Relaxed crystal structures

Zn2Sn2As3N (C2), relaxed in r2SCAN:
{"group": "C2", "cell": {"a": 12.356, "b": 5.621, "c": 5.576, "beta": 116.45}, "sites": [["Zn", "4c", 0.1066, 0, 0.8103], ["Sn", "4c", 0.1169, 0.4271, 0.3949], ["As", "2a", 0, 0.7284, 0], ["As", "4c", 0.2488, 0.7098, 0.7829], ["N", "2b", 0, 0.2142, 0.5]]}

Sr2ZnAsN (P4/mmm), relaxed in r2SCAN:
{"group": "P4/mmm", "cell": {"a": 5.283, "c": 3.894}, "sites": [["N", "1a", 0, 0, 0], ["Zn", "1b", 0, 0, 0.5], ["Sr", "2f", 0, 0.5, 0], ["As", "1d", 0.5, 0.5, 0.5]]}

ThZnAsN (P4/nmm), relaxed in r2SCANh:
{"group": "P4/nmm", "origin": 2, "cell": {"a": 4.069, "c": 9.143}, "sites": [["Th", "2c", 0.25, 0.25, 0.126], ["Zn", "2b", 0.75, 0.25, 0.5], ["As", "2c", 0.25, 0.25, 0.6693], ["N", "2a", 0.75, 0.25, 0]]}

HfZnAsN (P4/nmm), relaxed in r2SCAN:
{"group": "P4/nmm", "origin": 2, "cell": {"a": 3.811, "c": 8.85}, "sites": [["Hf", "2c", 0.25, 0.25, 0.106], ["Zn", "2b", 0.75, 0.25, 0.5], ["As", "2c", 0.25, 0.25, 0.6882], ["N", "2a", 0.75, 0.25, 0]]}

HfZnAsN (Pmmn), relaxed in r2SCAN:
{"group": "Pmmn", "origin": 2, "cell": {"a": 3.746, "b": 4.121, "c": 8.991}, "sites": [["Hf", "2a", 0.25, 0.25, 0.091], ["Zn", "2a", 0.25, 0.25, 0.5221], ["As", "2b", 0.25, 0.75, 0.6718], ["N", "2b", 0.25, 0.75, 0.0306]]}

ZrZnAsN (Pmmn), relaxed in r2SCAN:
{"group": "Pmmn", "origin": 2, "cell": {"a": 3.789, "b": 4.125, "c": 9.066}, "sites": [["Zr", "2a", 0.25, 0.25, 0.0928], ["Zn", "2a", 0.25, 0.25, 0.5192], ["As", "2b", 0.25, 0.75, 0.6693], ["N", "2b", 0.25, 0.75, 0.0278]]}

ThZnAsN (R-3m), relaxed in r2SCAN:
{"group": "R-3m", "cell": {"a": 4.066, "c": 32.112}, "sites": [["Th", "6c", 0, 0, 0.3785], ["Zn", "6c", 0, 0, 0.1955], ["As", "6c", 0, 0, 0.1138], ["N", "6c", 0, 0, 0.3054]]}

UZnAsN (R-3m), relaxed in r2SCAN:
{"group": "R-3m", "cell": {"a": 3.937, "c": 31.553}, "sites": [["U", "6c", 0, 0, 0.3773], ["Zn", "6c", 0, 0, 0.1945], ["As", "6c", 0, 0, 0.1114], ["N", "6c", 0, 0, 0.3055]]}

HfZnAsN (R-3m), relaxed in r2SCAN:
{"group": "R-3m", "cell": {"a": 3.774, "c": 30.553}, "sites": [["Hf", "6c", 0, 0, 0.3738], ["Zn", "6c", 0, 0, 0.1934], ["As", "6c", 0, 0, 0.107], ["N", "6c", 0, 0, 0.3052]]}

ThZnAsN (R-3m), relaxed in r2SCAN:
{"group": "R-3m", "cell": {"a": 4.041, "c": 33.013}, "sites": [["Th", "6c", 0, 0, 0.289], ["Zn", "6c", 0, 0, 0.1913], ["As", "6c", 0, 0, 0.1135], ["N", "6c", 0, 0, 0.3612]]}

ThZnAsN (P63mc), relaxed in r2SCAN:
{"group": "P6_3mc", "cell": {"a": 4.053, "c": 21.736}, "sites": [["Th", "2a", 0, 0, 0.0668], ["Th", "2b", "1/3", "2/3", 0.4327], ["Zn", "2b", "1/3", "2/3", 0.7059], ["Zn", "2b", "1/3", "2/3", 0.2854], ["As", "2b", "1/3", "2/3", 0.1677], ["As", "2b", "1/3", "2/3", 0.8267], ["N", "2a", 0, 0, 0.9576], ["N", "2b", "1/3", "2/3", 0.5413]]}

ThZnAsN (Pmmn), relaxed in r2SCAN:
{"group": "Pmmn", "origin": 2, "cell": {"a": 4.102, "b": 4.258, "c": 9.844}, "sites": [["Th", "2a", 0.25, 0.25, 0.1129], ["Zn", "2a", 0.25, 0.25, 0.506], ["As", "2b", 0.25, 0.75, 0.6471], ["N", "2b", 0.25, 0.75, 0.015]]}
